Relaxed surfaces of Ti3MoN (Pm-3m)

Miller indices refer to the conventional cell with roughly a = 4.1 Å. A slab's termination, or an adsorbate's site, needn't be the most stable one. Unless it was free, the lattice is the bulk crystal's, which may come from another functional.

A (100) slab (4 Mo, 4 N and 12 Ti atoms), relaxed in r2SCAN with the first 10 atoms held:
20
Lattice="4.1177 0 0 0 4.1177 0 0 0 29.112" pbc="T T F"
Mo 0 0 11.468
Ti 2.059 2.059 11.468
Ti 2.059 0 13.527
Ti 0 2.059 13.527
N 2.059 2.059 13.527
Mo 0 0 15.585
Ti 2.059 2.059 15.585
Ti 2.059 0 17.644
Ti 0 2.059 17.644
N 2.059 2.059 17.644
Ti 2.059 2.059 7.421
Mo 0 0 7.589
Ti 2.059 0 9.425
Ti 0 2.059 9.425
N 2.059 2.059 9.443
Ti 2.059 2.059 19.681
Mo 0 0 19.756
Ti 2.059 0 21.632
Ti 0 2.059 21.632
N 2.059 2.059 21.947

A (110) slab (5 Mo, 5 N and 15 Ti atoms), relaxed in r2SCAN with the first 13 atoms held:
25
Lattice="4.1177 0 0 0 5.8233 0 0 0 29.2583" pbc="T T F"
Mo 0 0 11.717
Ti 0 2.912 11.717
N 2.059 2.912 11.717
Ti 2.059 1.456 13.173
Ti 2.059 4.367 13.173
Ti 0 0 14.629
N 2.059 0 14.629
Mo 0 2.912 14.629
Ti 2.059 1.456 16.085
Ti 2.059 4.367 16.085
Mo 0 0 17.541
Ti 0 2.912 17.541
N 2.059 2.912 17.541
Ti 2.059 1.687 7.832
N 2.059 5.735 8.718
Ti 0 5.642 8.847
Mo 0 2.58 9.079
Ti 2.059 4.053 9.94
Ti 2.059 1.157 10.493
Ti 2.059 1.157 18.765
Ti 2.059 4.053 19.318
Mo 0 2.58 20.18
Ti 0 5.642 20.412
N 2.059 5.735 20.54
Ti 2.059 1.687 21.426

A (310) slab (8 Mo, 8 N and 24 Ti atoms), relaxed in r2SCAN with the first 15 atoms held:
40
Lattice="4.1177 0 0 0 13.0213 0 0 0 24.466" pbc="T T F"
Ti 0 3.906 10.605
N 2.059 3.906 10.605
Mo 0 10.417 10.605
Ti 2.059 1.953 11.256
Ti 2.059 8.464 11.256
Ti 0 0 11.907
N 2.059 0 11.907
Mo 0 6.511 11.907
Ti 2.059 4.557 12.559
Ti 2.059 11.068 12.559
Mo 0 2.604 13.21
Ti 0 9.115 13.21
N 2.059 9.115 13.21
Ti 2.059 0.651 13.861
Ti 2.059 7.162 13.861
Ti 2.059 0.657 7.538
Ti 2.059 6.451 7.526
N 2.059 11.698 7.888
Mo 0 5.012 8.158
Ti 0 11.782 8.22
Ti 2.059 3.407 8.654
Ti 2.059 9.854 8.825
Mo 0 1.413 9.128
N 2.059 7.794 9.114
Ti 0 7.722 9.301
Ti 2.059 12.449 9.979
Ti 2.059 5.896 10.132
N 2.059 5.214 14.467
Mo 0 11.694 14.484
Ti 0 5.156 14.551
Ti 2.059 9.476 15.299
Ti 2.059 3.298 15.402
Ti 0 1.318 15.688
Mo 0 7.637 15.753
N 2.059 1.309 15.963
Ti 2.059 12.244 16.146
Ti 2.059 6.017 16.388
Mo 0 4.515 16.938
Ti 0 10.257 16.939
N 2.059 10.543 17.096

A (210) slab (6 Mo, 6 N and 18 Ti atoms), relaxed in r2SCAN with the first 10 atoms held:
30
Lattice="4.1177 0 0 0 9.2075 0 0 0 24.8282" pbc="T T F"
Ti 2.059 2.762 11.033
Mo 0 7.366 11.033
Ti 0 0.921 11.954
N 2.059 0.921 11.954
Ti 2.059 5.524 11.954
Mo 0 3.683 12.874
Ti 2.059 8.287 12.874
Ti 2.059 1.841 13.795
Ti 0 6.445 13.795
N 2.059 6.445 13.795
Ti 2.059 0.895 7.557
Mo 0 4.902 7.594
N 2.059 8.235 8.144
Ti 2.059 3.643 8.356
Ti 0 8.266 8.445
Mo 0 1.956 8.995
Ti 2.059 6.367 8.982
Ti 0 4.61 10.078
N 2.059 4.599 10.157
Ti 2.059 9.148 10.159
Ti 2.059 4.493 14.512
Mo 0 9.119 14.725
Ti 0 2.698 15.601
N 2.059 2.714 15.792
Ti 2.059 7.039 15.811
Ti 2.059 0.66 16.283
Mo 0 5.438 16.289
Ti 2.059 4.183 17.208
Ti 0 8.059 17.4
N 2.059 8.357 17.484
